Relaxed structures: AgCu2GaTe4

The Ga and Ag atoms of AgCu2GaTe4 were arranged in different patterns on the sites that they share. All patterns used one cell of 16 atoms with 4 of these sites, and the atoms and the lattice relaxed.

AgCu2GaTe4 (Fmm2), relaxed in r2SCAN (VASP):
{"group": "Fmm2", "cell": {"a": 8.625, "b": 8.63, "c": 11.836}, "sites": [["Ag", "4a", 0, 0, 0], ["Cu", "8b", 0.25, 0.25, 0.2499], ["Ga", "4a", 0, 0, 0.4999], ["Te", "8c", 0, 0.2431, 0.6348], ["Te", "8d", 0.2433, 0, 0.3653]]}

AgCu2GaTe4 (Fmm2), relaxed in PBEsol (VASP):
{"group": "Fmm2", "cell": {"a": 8.534, "b": 8.541, "c": 11.776}, "sites": [["Ag", "4a", 0, 0, 0], ["Cu", "8b", 0.25, 0.25, 0.2499], ["Ga", "4a", 0, 0, 0.5], ["Te", "8c", 0, 0.2454, 0.6353], ["Te", "8d", 0.2455, 0, 0.3647]]}

AgCu2GaTe4 (Amm2), relaxed in r2SCAN (VASP):
{"group": "Amm2", "cell": {"a": 4.26, "b": 8.643, "c": 11.971}, "sites": [["Ag", "2a", 0, 0, 0.004], ["Cu", "4e", 0.5, 0.2477, 0.2501], ["Ga", "2a", 0, 0, 0.4927], ["Te", "2b", 0.5, 0, 0.1412], ["Te", "2b", 0.5, 0, 0.6301], ["Te", "4d", 0, 0.2481, 0.3658]]}

AgCu2GaTe4 (Amm2), relaxed in PBEsol (VASP):
{"group": "Amm2", "cell": {"a": 4.228, "b": 8.563, "c": 11.856}, "sites": [["Ag", "2a", 0, 0, 0.0044], ["Cu", "4e", 0.5, 0.249, 0.2499], ["Ga", "2a", 0, 0, 0.4926], ["Te", "2b", 0.5, 0, 0.1413], ["Te", "2b", 0.5, 0, 0.6314], ["Te", "4d", 0, 0.2497, 0.8653]]}

AgCu2GaTe4 (Pmm2), relaxed in r2SCAN (VASP):
{"group": "Pmm2", "cell": {"a": 4.204, "b": 8.612, "c": 6.086}, "sites": [["Ag", "1b", 0, 0.5, 0.0084], ["Cu", "2h", 0.5, 0.246, 0.4979], ["Ga", "1a", 0, 0, 0.9838], ["Te", "1c", 0.5, 0, 0.2559], ["Te", "1d", 0.5, 0.5, 0.2898], ["Te", "2g", 0, 0.2466, 0.7331]]}

AgCu2GaTe4 (Pmm2), relaxed in PBEsol (VASP):
{"group": "Pmm2", "cell": {"a": 4.18, "b": 8.535, "c": 6.015}, "sites": [["Ag", "1b", 0, 0.5, 0.0088], ["Cu", "2h", 0.5, 0.2462, 0.4979], ["Ga", "1a", 0, 0, 0.984], ["Te", "1c", 0.5, 0, 0.2599], ["Te", "1d", 0.5, 0.5, 0.2878], ["Te", "2g", 0, 0.2493, 0.7319]]}
